Relaxed point defects in HfZrO4 (P-1)

Each is one defect in a periodic cell, named by the atoms that it adds and removes. Nearby atoms may have rearranged, and its site needn't be the most stable one. Unless it was free, the lattice is the bulk crystal's, which may come from another functional.

As in place of one Hf atom (AsHf11O48Zr12, charge -1), relaxed in HSE06:
72
Lattice="-6.0074 5.1989 -5.2187 -6.0429 -5.2098 -5.2148 -3.3508 0.0227 10.4947" pbc="T T T"
O -8.568 -0.889 -7.065
Zr -10.298 0.226 -6.717
Hf -7.379 -2.401 -6.284
Hf -7.352 2.813 -6.285
O -9.064 1.729 -6.005
O -6.421 -4.049 -5.26
O -10.969 -1.27 -5.326
O -6.254 1.309 -5.084
O -11.354 1.284 -5.025
O -8.16 -1.737 -4.425
O -8.087 3.493 -4.426
Hf -9.852 -2.824 -4.136
Hf -9.778 2.385 -4.112
Zr -6.895 -0.276 -3.69
Zr -12.072 -0.218 -3.661
O -8.619 0.886 -3.382
O -10.514 -1.356 -2.717
O -5.321 3.861 -2.733
O -5.434 -1.23 -2.551
O -5.819 1.393 -2.482
O -10.936 1.351 -2.448
O -5.938 -3.981 -2.322
O -7.75 -0.975 -1.809
O -12.807 -0.884 -1.76
O -2.513 -0.876 -1.81
O -7.68 4.273 -1.812
Zr -14.568 0.212 -1.473
Zr -9.354 0.203 -1.501
Zr -4.275 0.195 -1.506
Hf -6.45 -2.391 -1.073
Hf -6.472 2.83 -1.085
O -8.168 1.714 -0.754
O -3.101 1.768 -0.813
O -8.188 -3.497 -0.74
O -10.056 -1.289 -0.096
O -4.888 -1.281 -0.045
O -5.393 1.269 0.142
O -10.475 1.27 0.159
O -12.358 -1.732 0.84
O -7.239 -1.708 0.811
O -7.235 3.499 0.818
Hf -8.946 -2.811 1.101
Hf -8.922 2.382 1.123
Zr -0.862 -0.159 1.513
Zr -11.141 -0.247 1.561
Zr -6.036 -0.226 1.554
O -12.865 0.919 1.838
O -7.748 0.892 1.843
O -2.629 0.901 1.817
O -7.755 -4.268 1.893
O -4.446 -1.356 2.529
O -9.583 -1.347 2.503
O -9.566 3.873 2.539
O -10.098 -3.834 2.707
O -10.055 1.371 2.78
O -4.935 1.353 2.755
O -6.761 -0.909 3.475
Zr -3.329 0.243 3.715
Zr -8.499 0.24 3.763
Hf -5.501 -2.373 4.132
Hf -5.588 2.824 4.161
O -7.243 -3.507 4.535
O -7.282 1.732 4.471
O -4.006 -1.262 5.132
O -9.283 -1.15 5.075
O -9.095 3.913 5.155
O -4.48 1.284 5.356
O -6.223 -1.824 6.07
As -7.696 -2.884 6.226
Hf -8.051 2.407 6.367
Zr -5.139 -0.174 6.798
O -6.885 0.855 7.045

Ta in place of one Hf atom (Hf11O48TaZr12, charge -1, atomic moments summing to 1.5 μB), loosely relaxed in r2SCAN:
72
Lattice="-6.0074 5.1989 -5.2187 -6.0429 -5.2098 -5.2148 -3.3508 0.0227 10.4947" pbc="T T T"
O -8.525 -0.869 -7.013
Zr -10.246 0.245 -6.742
Hf -7.363 -2.396 -6.311
Hf -7.336 2.816 -6.295
O -9.047 1.745 -5.996
O -10.935 -1.272 -5.319
O -6.353 -3.912 -5.149
O -11.374 1.287 -5.074
O -6.243 1.267 -5.1
O -8.14 -1.732 -4.433
O -8.074 3.458 -4.389
Hf -9.83 -2.815 -4.132
Hf -9.785 2.382 -4.1
Zr -6.875 -0.278 -3.692
Zr -12.049 -0.219 -3.672
O -8.633 0.86 -3.397
O -10.467 -1.358 -2.705
O -5.267 -1.338 -2.661
O -5.303 3.848 -2.717
O -5.886 -3.864 -2.475
O -5.827 1.366 -2.48
O -10.951 1.356 -2.449
O -12.767 -0.867 -1.751
O -7.632 -0.904 -1.782
O -2.48 -0.856 -1.774
O -7.626 4.324 -1.779
Zr -14.511 0.238 -1.46
Zr -9.356 0.221 -1.49
Zr -4.246 0.213 -1.505
Hf -6.453 -2.391 -1.05
Hf -6.447 2.828 -1.072
O -8.18 -3.474 -0.764
O -8.167 1.736 -0.77
O -3.06 1.76 -0.822
O -10.027 -1.274 -0.086
O -4.891 -1.274 -0.066
O -5.372 1.28 0.136
O -10.492 1.286 0.154
O -7.226 -1.727 0.834
O -7.211 3.481 0.833
O -12.341 -1.758 0.859
Hf -8.952 -2.808 1.122
Hf -8.924 2.392 1.127
Zr -0.863 -0.193 1.519
Zr -11.182 -0.199 1.571
Zr -6.021 -0.221 1.553
O -7.762 -4.301 1.847
O -12.896 0.864 1.845
O -7.751 0.886 1.834
O -2.635 0.883 1.808
O -4.437 -1.357 2.534
O -9.568 -1.347 2.538
O -9.542 3.858 2.54
O -10.091 -3.835 2.751
O -10.055 1.374 2.781
O -4.935 1.361 2.757
O -6.747 -0.873 3.467
Zr -3.341 0.231 3.725
Zr -8.483 0.231 3.758
Hf -5.591 -2.385 4.199
Hf -5.563 2.826 4.172
O -7.323 -3.451 4.49
O -7.282 1.757 4.453
O -4.02 -1.275 5.144
O -9.124 -1.259 5.151
O -9.112 3.939 5.16
O -4.469 1.283 5.362
O -6.357 -1.733 6.092
Ta -8.107 -2.816 6.356
Hf -8.031 2.405 6.363
Zr -5.152 -0.223 6.782
O -6.882 0.881 7.059

Ta in place of one Hf atom (Hf11O48TaZr12, charge -3), loosely relaxed in r2SCAN:
72
Lattice="-6.0074 5.1989 -5.2187 -6.0429 -5.2098 -5.2148 -3.3508 0.0227 10.4947" pbc="T T T"
O -8.503 -0.83 -7.027
Zr -10.239 0.253 -6.741
Hf -7.378 -2.379 -6.322
Hf -7.334 2.822 -6.3
O -9.034 1.75 -5.983
O -10.949 -1.264 -5.318
O -6.477 -3.867 -5.194
O -11.363 1.292 -5.061
O -6.228 1.254 -5.127
O -8.174 -1.707 -4.476
O -8.056 3.451 -4.388
Ta -4.831 -2.894 -4.152
Hf -9.806 -2.817 -4.17
Hf -9.751 2.374 -4.091
Zr -6.794 -0.332 -3.652
Zr -12.044 -0.217 -3.663
O -8.641 0.826 -3.399
O -10.463 -1.37 -2.705
O -5.238 3.849 -2.708
O -5.11 -1.438 -2.598
O -5.879 1.401 -2.53
O -5.902 -3.909 -2.444
O -10.961 1.355 -2.443
O -7.588 -0.901 -1.76
O -2.452 -0.83 -1.775
O -7.612 4.317 -1.79
O -12.762 -0.863 -1.742
Zr -9.337 0.214 -1.511
Zr -4.296 0.202 -1.547
Zr -14.529 0.243 -1.426
Hf -6.428 2.832 -1.088
Hf -6.422 -2.404 -1.05
O -3.086 1.791 -0.859
O -8.167 -3.485 -0.759
O -8.149 1.731 -0.765
O -10.014 -1.283 -0.095
O -4.882 -1.28 -0.034
O -10.483 1.288 0.141
O -5.391 1.275 0.127
O -7.227 -1.728 0.837
O -7.213 3.492 0.834
O -12.336 -1.76 0.852
Hf -8.95 -2.818 1.124
Hf -8.915 2.387 1.12
Zr -0.799 -0.173 1.503
Zr -11.176 -0.188 1.574
Zr -6.009 -0.228 1.55
O -7.742 0.888 1.829
O -2.625 0.896 1.806
O -7.749 -4.292 1.859
O -12.863 0.895 1.867
O -9.544 -1.35 2.535
O -4.422 -1.364 2.544
O -9.532 3.852 2.53
O -10.094 -3.83 2.729
O -10.044 1.382 2.769
O -4.93 1.352 2.755
O -6.736 -0.87 3.462
Zr -3.323 0.231 3.705
Zr -8.491 0.231 3.76
Hf -5.599 -2.385 4.209
Hf -5.554 2.824 4.167
O -7.263 1.756 4.439
O -7.352 -3.42 4.482
O -9.079 -1.266 5.143
O -4.016 -1.276 5.141
O -9.114 3.894 5.141
O -4.465 1.276 5.352
O -6.365 -1.761 6.09
Hf -8.039 2.406 6.348
Zr -5.162 -0.243 6.787
O -6.913 0.854 7.023

Ta in place of one Hf atom (Hf11O48TaZr12, charge -2, atomic moments summing to 0.8 μB), loosely relaxed in r2SCAN:
72
Lattice="-6.0074 5.1989 -5.2187 -6.0429 -5.2098 -5.2148 -3.3508 0.0227 10.4947" pbc="T T T"
O -8.518 -0.846 -7.014
Zr -10.242 0.241 -6.725
Hf -7.373 -2.395 -6.312
Hf -7.336 2.819 -6.296
O -9.057 1.763 -5.999
O -10.945 -1.272 -5.323
O -6.395 -3.902 -5.163
O -11.377 1.287 -5.062
O -6.243 1.266 -5.114
O -8.154 -1.73 -4.452
O -8.061 3.446 -4.375
Hf -9.82 -2.813 -4.149
Ta -4.788 -2.842 -4.137
Hf -9.775 2.376 -4.091
Zr -6.83 -0.306 -3.672
Zr -12.045 -0.219 -3.666
O -8.647 0.836 -3.409
O -10.468 -1.365 -2.704
O -5.293 3.853 -2.72
O -5.176 -1.378 -2.626
O -5.864 -3.886 -2.451
O -5.847 1.392 -2.496
O -10.96 1.36 -2.441
O -7.608 -0.895 -1.769
O -2.456 -0.834 -1.763
O -7.624 4.327 -1.774
O -12.763 -0.856 -1.741
Zr -14.526 0.239 -1.46
Zr -9.347 0.218 -1.509
Zr -4.274 0.211 -1.52
Hf -6.435 -2.39 -1.055
Hf -6.443 2.828 -1.077
O -8.175 -3.471 -0.766
O -8.166 1.738 -0.772
O -3.076 1.777 -0.84
O -10.025 -1.274 -0.092
O -4.886 -1.277 -0.043
O -5.386 1.279 0.14
O -10.495 1.287 0.15
O -7.229 -1.727 0.837
O -7.214 3.484 0.837
O -12.336 -1.766 0.866
Hf -8.954 -2.809 1.12
Hf -8.924 2.388 1.126
Zr -0.854 -0.185 1.519
Zr -11.191 -0.193 1.567
Zr -6.019 -0.224 1.553
O -7.759 -4.299 1.845
O -12.895 0.873 1.85
O -7.753 0.886 1.833
O -2.632 0.887 1.809
O -4.433 -1.358 2.545
O -9.574 -1.345 2.53
O -9.53 3.851 2.539
O -10.095 -3.828 2.739
O -10.065 1.377 2.771
O -4.934 1.356 2.759
O -6.747 -0.872 3.468
Zr -3.339 0.235 3.726
Zr -8.496 0.235 3.764
Hf -5.602 -2.384 4.208
Hf -5.563 2.825 4.17
O -7.28 1.768 4.445
O -7.349 -3.439 4.489
O -9.102 -1.268 5.137
O -4.025 -1.274 5.147
O -9.113 3.938 5.158
O -4.468 1.282 5.358
O -6.366 -1.742 6.092
Hf -8.041 2.4 6.361
Zr -5.161 -0.229 6.793
O -6.903 0.864 7.037

Ta in place of one Hf atom (Hf11O48TaZr12, atomic moments summing to 0.8 μB), loosely relaxed in r2SCAN:
72
Lattice="-6.0074 5.1989 -5.2187 -6.0429 -5.2098 -5.2148 -3.3508 0.0227 10.4947" pbc="T T T"
O -8.535 -0.874 -7.019
Zr -10.259 0.215 -6.711
Hf -7.363 -2.395 -6.305
Hf -7.345 2.803 -6.299
O -9.065 1.737 -6.006
O -10.931 -1.285 -5.314
O -6.292 -3.922 -5.113
O -11.387 1.273 -5.077
O -6.248 1.26 -5.1
O -8.124 -1.736 -4.422
O -8.09 3.456 -4.393
Hf -9.832 -2.818 -4.119
Hf -9.806 2.379 -4.107
Zr -6.893 -0.261 -3.697
Zr -12.056 -0.223 -3.668
O -8.638 0.86 -3.406
O -10.466 -1.356 -2.699
O -5.261 -1.372 -2.718
O -5.315 3.846 -2.719
O -5.823 -3.845 -2.49
O -10.953 1.36 -2.452
O -5.823 1.351 -2.479
O -7.618 -0.89 -1.783
O -2.485 -0.869 -1.784
O -7.621 4.329 -1.774
O -12.764 -0.854 -1.739
Zr -14.514 0.222 -1.464
Zr -9.36 0.221 -1.492
Zr -4.232 0.219 -1.505
Hf -6.46 -2.394 -1.057
Hf -6.453 2.815 -1.065
O -8.181 -3.47 -0.767
O -8.176 1.739 -0.775
O -3.042 1.74 -0.8
O -10.028 -1.27 -0.078
O -4.896 -1.279 -0.09
O -5.365 1.281 0.137
O -10.505 1.287 0.154
O -7.222 -1.732 0.832
O -7.21 3.474 0.836
O -12.355 -1.727 0.857
Hf -8.944 -2.809 1.125
Hf -8.927 2.391 1.127
Zr -6.024 -0.219 1.544
Zr -0.892 -0.219 1.526
Zr -11.167 -0.208 1.561
O -7.755 0.883 1.832
O -2.62 0.885 1.816
O -7.767 -4.307 1.851
O -12.906 0.918 1.852
O -4.438 -1.352 2.526
O -9.58 -1.341 2.536
O -9.543 3.855 2.543
O -10.087 -3.836 2.772
O -10.063 1.367 2.778
O -4.929 1.363 2.757
O -6.745 -0.869 3.463
Zr -3.346 0.234 3.734
Zr -8.472 0.235 3.754
Hf -5.583 -2.377 4.183
Hf -5.56 2.827 4.173
O -7.344 -3.418 4.492
O -7.284 1.762 4.457
O -4.027 -1.272 5.145
O -9.121 -1.275 5.15
O -9.132 3.942 5.162
O -4.467 1.292 5.37
O -6.373 -1.709 6.081
Ta -8.066 -2.816 6.349
Hf -8.032 2.404 6.363
Zr -5.147 -0.212 6.785
O -6.868 0.903 7.071

Ta in place of one Hf atom (Hf23O96TaZr24, charge +1), relaxed in r2SCAN:
144
Lattice="4.2067 -10.422 -5.2536 -4.2777 -10.3953 5.2615 -6.9166 -0.0148 -10.4539" pbc="T T T"
Zr -3.62 -10.672 -14.179
O -2.478 -9.054 -13.002
O -4.319 -11.299 -12.263
O -4.274 -6.095 -12.274
Zr -0.932 -10.215 -11.981
Hf -3.159 -12.822 -11.553
Hf -3.149 -7.618 -11.549
O -4.879 -13.892 -11.27
O -4.857 -8.691 -11.268
O -6.703 -16.945 -10.554
O -6.722 -11.71 -10.569
O -1.588 -11.703 -10.589
O -6.697 -6.499 -10.573
O -6.698 -1.283 -10.574
O -2.058 -9.154 -10.367
O -3.912 -12.172 -9.654
O -3.894 -6.963 -9.662
O -4.003 -17.395 -9.628
Ta -5.64 -18.461 -9.358
Hf -5.633 -13.244 -9.371
Hf -5.616 -8.035 -9.367
Hf -0.483 -8.037 -9.392
Hf -5.596 -2.827 -9.372
Zr -2.702 -5.438 -8.951
Zr -7.866 -15.849 -8.936
Zr -2.734 -15.843 -8.93
Zr -2.72 -10.651 -8.943
Zr -7.847 -10.647 -8.93
Zr -7.827 -5.437 -8.931
O -4.461 -14.76 -8.662
O -4.453 -9.552 -8.66
O 0.684 -9.549 -8.684
O -4.43 -4.337 -8.663
O -6.236 -17.035 -8.006
O -6.269 -11.785 -7.95
O -1.134 -11.785 -7.97
O -1.12 -6.575 -7.98
O -6.225 -1.357 -7.955
O -6.247 -6.577 -7.948
O -6.763 -14.284 -7.715
O -1.644 -14.283 -7.74
O -6.763 -9.059 -7.71
O -1.621 -9.068 -7.74
O -6.733 -3.854 -7.719
O -3.453 -16.502 -7.024
O -8.568 -11.281 -6.998
O -3.439 -11.297 -7.024
O 1.698 -11.303 -7.049
O -8.547 -6.094 -7.001
O -3.426 -6.089 -7.028
Zr -0.034 -10.203 -6.763
Zr -5.172 -15.393 -6.734
Zr -5.167 -10.197 -6.741
Zr -5.153 -4.99 -6.742
Hf -2.285 -18.018 -6.313
Hf -7.401 -12.808 -6.299
Hf -2.265 -12.81 -6.318
Hf -7.38 -7.604 -6.311
Hf -2.256 -7.605 -6.325
O -4.011 -19.094 -6.035
O -9.121 -13.874 -6.01
O -3.988 -13.885 -6.028
O -9.131 -8.651 -5.964
O -3.984 -8.673 -6.031
O 1.177 -8.693 -6.048
O -3.96 -3.467 -6.039
O -0.698 -11.699 -5.351
O -0.682 -6.498 -5.355
O -5.856 -16.897 -5.348
O -0.715 -16.906 -5.346
O -5.831 -11.692 -5.325
O -5.863 -6.495 -5.32
O -6.31 -14.334 -5.098
O -1.177 -14.346 -5.12
O -6.311 -9.134 -5.097
O -1.156 -9.137 -5.124
O -6.276 -3.933 -5.097
O -1.146 -3.932 -5.126
O 2.139 -6.953 -4.451
O -3.041 -17.361 -4.419
O -3.019 -12.157 -4.421
O 2.115 -12.165 -4.438
O -8.161 -12.128 -4.403
O -3.01 -6.949 -4.424
O -2.99 -1.739 -4.432
Hf 0.412 -8.029 -4.155
Hf -4.735 -13.231 -4.126
Hf 0.39 -13.235 -4.149
Hf -4.724 -8.026 -4.128
Hf -4.703 -2.822 -4.133
Zr -1.843 -15.842 -3.71
Zr -6.935 -10.641 -3.7
Zr -1.825 -10.637 -3.713
Zr -1.805 -5.434 -3.715
O -3.575 -14.746 -3.423
O 1.565 -14.748 -3.441
O -8.713 -9.474 -3.439
O -3.559 -9.539 -3.424
O 1.59 -9.536 -3.442
O -3.537 -4.334 -3.427
O -0.258 -16.975 -2.726
O -5.381 -11.762 -2.719
O -0.238 -11.77 -2.735
O -5.36 -6.566 -2.714
O -0.213 -6.566 -2.739
O -0.756 -19.473 -2.475
O -5.88 -14.255 -2.478
O -0.742 -14.264 -2.501
O -5.869 -9.059 -2.48
O -0.723 -9.058 -2.502
O -0.7 -3.855 -2.504
O -2.56 -16.493 -1.786
O -7.69 -11.266 -1.791
O -2.544 -11.286 -1.79
O -2.523 -6.084 -1.793
Zr -4.298 -15.392 -1.501
Zr 0.848 -15.398 -1.527
Zr -4.271 -10.185 -1.499
Zr 0.853 -10.193 -1.524
Zr -4.254 -4.988 -1.504
Zr 0.884 -4.988 -1.53
Hf -1.4 -17.997 -1.085
Hf -6.518 -12.792 -1.065
Hf -1.38 -12.803 -1.087
Hf -1.355 -7.595 -1.085
Hf -1.344 -2.397 -1.091
O -3.099 -13.876 -0.795
O -3.076 -8.67 -0.788
O -3.062 -3.467 -0.797
O -4.944 -11.686 -0.095
O -0.285 -14.353 0.111
O -5.397 -9.123 0.145
O -0.264 -9.135 0.116
O -0.245 -3.925 0.112
O -0.248 -19.511 0.168
O -2.126 -12.147 0.818
O -2.103 -6.941 0.818
Hf -3.848 -13.221 1.103
Hf -3.825 -8.012 1.111
Zr -6.07 -10.623 1.547
O -2.672 -14.738 1.808
O -2.653 -9.519 1.832
O -4.478 -11.755 2.522
Zr -3.384 -10.194 3.727

Ta in place of one Hf atom (Hf11O48TaZr12, charge +1), loosely relaxed in HSE06:
72
Lattice="-6.0074 5.1989 -5.2187 -6.0429 -5.2098 -5.2148 -3.3508 0.0227 10.4947" pbc="T T T"
O -8.546 -0.877 -7.043
Zr -10.268 0.206 -6.709
Hf -7.373 -2.381 -6.307
Hf -7.35 2.799 -6.303
O -9.068 1.718 -6.012
O -10.929 -1.281 -5.316
O -11.386 1.268 -5.085
O -6.242 1.259 -5.104
O -6.214 -3.899 -5.049
O -8.115 -1.721 -4.431
O -8.104 3.463 -4.417
Hf -9.829 -2.816 -4.108
Hf -9.815 2.384 -4.121
Zr -12.057 -0.225 -3.666
Zr -6.922 -0.223 -3.7
O -8.641 0.877 -3.401
O -5.299 -1.416 -2.787
O -10.474 -1.351 -2.697
O -5.326 3.852 -2.72
O -5.798 -3.831 -2.507
O -5.803 1.338 -2.477
O -10.947 1.357 -2.455
O -12.778 -0.869 -1.754
O -7.612 -0.879 -1.796
O -2.512 -0.891 -1.809
O -7.629 4.321 -1.785
Zr -14.5 0.211 -1.468
Zr -9.356 0.223 -1.494
Zr -4.218 0.231 -1.502
Hf -6.481 -2.392 -1.052
Hf -6.457 2.81 -1.06
O -8.183 -3.479 -0.755
O -8.177 1.735 -0.764
O -3.022 1.722 -0.781
O -10.031 -1.266 -0.074
O -4.911 -1.276 -0.12
O -5.347 1.285 0.143
O -10.502 1.287 0.157
O -12.364 -1.699 0.846
O -7.221 -1.724 0.825
O -7.214 3.485 0.822
Hf -8.932 -2.811 1.13
Hf -8.921 2.393 1.125
Zr -6.026 -0.214 1.546
Zr -0.911 -0.235 1.537
Zr -11.139 -0.216 1.554
O -7.747 0.892 1.848
O -2.606 0.896 1.832
O -12.912 0.96 1.828
O -7.757 -4.299 1.873
O -9.589 -1.344 2.54
O -4.45 -1.348 2.513
O -9.565 3.863 2.535
O -10.077 -3.852 2.801
O -10.059 1.361 2.773
O -4.915 1.361 2.767
O -6.751 -0.877 3.461
Zr -8.46 0.238 3.747
Zr -3.347 0.23 3.733
Hf -5.579 -2.383 4.163
Hf -5.559 2.829 4.178
O -7.329 -3.432 4.524
O -7.275 1.75 4.475
O -9.112 -1.298 5.168
O -4.069 -1.269 5.15
O -9.145 3.95 5.157
O -4.46 1.294 5.39
O -6.417 -1.746 6.092
Ta -8.043 -2.822 6.365
Hf -8.029 2.408 6.357
Zr -5.141 -0.197 6.799
O -6.852 0.904 7.081

Ta in place of one Hf atom (Hf11O48TaZr12, atomic moments summing to 0.8 μB), loosely relaxed in HSE06:
72
Lattice="-6.0074 5.1989 -5.2187 -6.0429 -5.2098 -5.2148 -3.3508 0.0227 10.4947" pbc="T T T"
O -8.544 -0.884 -7.026
Zr -10.257 0.217 -6.721
Hf -7.363 -2.396 -6.304
Hf -7.345 2.805 -6.3
O -9.06 1.728 -5.993
O -10.937 -1.283 -5.319
O -6.282 -3.927 -5.112
O -11.378 1.272 -5.075
O -6.24 1.26 -5.095
O -8.126 -1.726 -4.429
O -8.094 3.466 -4.406
Hf -9.83 -2.818 -4.117
Hf -9.803 2.38 -4.104
Zr -6.899 -0.256 -3.691
Zr -12.057 -0.223 -3.663
O -8.631 0.87 -3.394
O -10.477 -1.353 -2.702
O -5.281 -1.363 -2.722
O -5.324 3.848 -2.722
O -5.817 -3.847 -2.488
O -5.812 1.345 -2.474
O -10.944 1.357 -2.447
O -12.776 -0.863 -1.751
O -7.631 -0.899 -1.795
O -2.498 -0.879 -1.795
O -7.628 4.322 -1.785
Zr -14.516 0.223 -1.472
Zr -9.359 0.224 -1.496
Zr -4.232 0.219 -1.511
Hf -6.463 -2.393 -1.061
Hf -6.455 2.813 -1.069
O -8.179 -3.479 -0.756
O -8.172 1.73 -0.761
O -3.039 1.732 -0.788
O -10.038 -1.269 -0.083
O -4.904 -1.278 -0.095
O -5.356 1.279 0.142
O -10.497 1.286 0.161
O -12.359 -1.717 0.845
O -7.225 -1.724 0.819
O -7.211 3.481 0.824
Hf -8.942 -2.808 1.126
Hf -8.924 2.392 1.128
Zr -0.892 -0.22 1.529
Zr -11.167 -0.21 1.571
Zr -6.025 -0.222 1.551
O -7.746 0.892 1.844
O -2.611 0.892 1.824
O -7.758 -4.301 1.859
O -12.894 0.92 1.866
O -9.589 -1.34 2.533
O -4.448 -1.349 2.522
O -9.556 3.861 2.536
O -10.077 -3.839 2.774
O -10.053 1.366 2.781
O -4.919 1.36 2.762
O -6.756 -0.877 3.453
Zr -8.474 0.233 3.748
Zr -3.342 0.232 3.726
Hf -5.583 -2.373 4.184
Hf -5.564 2.828 4.172
O -7.338 -3.431 4.5
O -7.28 1.749 4.471
O -4.03 -1.268 5.141
O -9.134 -1.273 5.151
O -9.134 3.943 5.157
O -4.461 1.291 5.373
O -6.366 -1.697 6.067
Ta -8.059 -2.816 6.348
Hf -8.032 2.403 6.366
Zr -5.147 -0.214 6.789
O -6.854 0.912 7.083

Ta in place of one Hf atom (Hf11O48TaZr12, charge -1, atomic moments summing to 1.5 μB), relaxed in HSE06:
72
Lattice="-6.0074 5.1989 -5.2187 -6.0429 -5.2098 -5.2148 -3.3508 0.0227 10.4947" pbc="T T T"
O -8.536 -0.886 -7.019
Zr -10.238 0.246 -6.744
Hf -7.362 -2.399 -6.305
Hf -7.336 2.818 -6.29
O -9.04 1.733 -5.984
O -10.941 -1.27 -5.325
O -6.364 -3.931 -5.16
O -11.364 1.289 -5.071
O -6.237 1.271 -5.089
O -8.141 -1.722 -4.434
O -8.081 3.476 -4.404
Hf -9.83 -2.816 -4.132
Hf -9.785 2.384 -4.102
Zr -6.888 -0.273 -3.687
Zr -12.052 -0.218 -3.673
O -8.622 0.877 -3.381
O -10.48 -1.354 -2.711
O -5.311 -1.312 -2.657
O -5.317 3.852 -2.724
O -5.88 -3.87 -2.467
O -5.813 1.362 -2.472
O -10.938 1.351 -2.446
O -12.779 -0.883 -1.768
O -7.659 -0.919 -1.797
O -2.494 -0.871 -1.79
O -7.635 4.313 -1.793
Zr -14.508 0.237 -1.466
Zr -9.357 0.222 -1.49
Zr -4.241 0.214 -1.504
Hf -6.458 -2.387 -1.052
Hf -6.449 2.83 -1.072
O -8.177 -3.483 -0.755
O -8.161 1.724 -0.759
O -3.057 1.753 -0.806
O -10.038 -1.277 -0.093
O -4.897 -1.273 -0.071
O -5.363 1.279 0.142
O -10.482 1.284 0.165
O -12.346 -1.746 0.846
O -7.231 -1.716 0.82
O -7.212 3.489 0.82
Hf -8.95 -2.81 1.117
Hf -8.919 2.391 1.125
Zr -0.862 -0.189 1.52
Zr -11.185 -0.205 1.577
Zr -6.023 -0.223 1.555
O -7.74 0.897 1.847
O -2.622 0.895 1.819
O -7.753 -4.294 1.855
O -12.87 0.86 1.875
O -4.447 -1.352 2.529
O -9.576 -1.345 2.535
O -9.559 3.858 2.534
O -10.071 -3.834 2.754
O -10.044 1.37 2.788
O -4.924 1.357 2.761
O -6.759 -0.885 3.453
Zr -3.336 0.23 3.722
Zr -8.481 0.235 3.755
Hf -5.592 -2.383 4.203
Hf -5.565 2.826 4.172
O -7.308 -3.477 4.49
O -7.276 1.741 4.469
O -4.015 -1.272 5.138
O -9.152 -1.242 5.147
O -9.113 3.942 5.156
O -4.462 1.281 5.364
O -6.342 -1.714 6.071
Ta -8.107 -2.812 6.347
Hf -8.029 2.402 6.365
Zr -5.151 -0.223 6.781
O -6.865 0.895 7.078

Ta in place of one Hf atom (Hf11O48TaZr12, charge -2, atomic moments summing to 0.8 μB), loosely relaxed in HSE06:
72
Lattice="-6.0074 5.1989 -5.2187 -6.0429 -5.2098 -5.2148 -3.3508 0.0227 10.4947" pbc="T T T"
O -8.537 -0.873 -7.032
Zr -10.238 0.253 -6.742
Hf -7.379 -2.394 -6.298
Hf -7.331 2.817 -6.286
O -9.041 1.746 -5.986
O -10.953 -1.265 -5.335
O -6.378 -3.929 -5.164
O -11.365 1.284 -5.066
O -6.225 1.28 -5.119
O -8.18 -1.728 -4.466
O -8.067 3.461 -4.39
Hf -9.818 -2.815 -4.154
Ta -4.8 -2.815 -4.133
Hf -9.78 2.373 -4.093
Zr -12.048 -0.218 -3.674
Zr -6.827 -0.323 -3.643
O -8.656 0.853 -3.385
O -10.484 -1.361 -2.712
O -5.312 3.859 -2.731
O -5.158 -1.366 -2.575
O -5.879 -3.908 -2.457
O -5.827 1.397 -2.49
O -10.964 1.356 -2.441
O -12.78 -0.877 -1.764
O -2.458 -0.85 -1.777
O -7.638 4.315 -1.791
O -7.622 -0.888 -1.748
Zr -14.513 0.243 -1.47
Zr -9.349 0.222 -1.511
Zr -4.273 0.21 -1.518
Hf -6.437 -2.388 -1.066
Hf -6.446 2.832 -1.078
O -8.18 -3.478 -0.763
O -8.163 1.734 -0.761
O -3.063 1.756 -0.819
O -10.038 -1.277 -0.1
O -4.895 -1.275 -0.035
O -5.383 1.278 0.141
O -10.485 1.287 0.16
O -12.347 -1.747 0.844
O -7.231 -1.722 0.829
O -7.216 3.493 0.825
Hf -8.951 -2.806 1.113
Hf -8.917 2.388 1.122
Zr -0.862 -0.187 1.519
Zr -11.196 -0.197 1.568
Zr -6.021 -0.228 1.557
O -7.756 -4.298 1.85
O -7.744 0.895 1.842
O -2.629 0.882 1.817
O -12.878 0.873 1.869
O -4.443 -1.356 2.545
O -9.585 -1.338 2.522
O -9.544 3.855 2.532
O -10.068 -3.829 2.749
O -10.055 1.375 2.774
O -4.925 1.35 2.766
O -6.76 -0.882 3.457
Zr -3.339 0.232 3.726
Zr -8.494 0.238 3.757
Hf -5.604 -2.381 4.211
Hf -5.564 2.825 4.169
O -7.325 -3.472 4.492
O -7.267 1.741 4.46
O -9.132 -1.251 5.114
O -4.024 -1.271 5.146
O -9.106 3.954 5.155
O -4.465 1.281 5.365
O -6.355 -1.712 6.072
Hf -8.04 2.398 6.356
Zr -5.157 -0.226 6.797
O -6.874 0.889 7.062
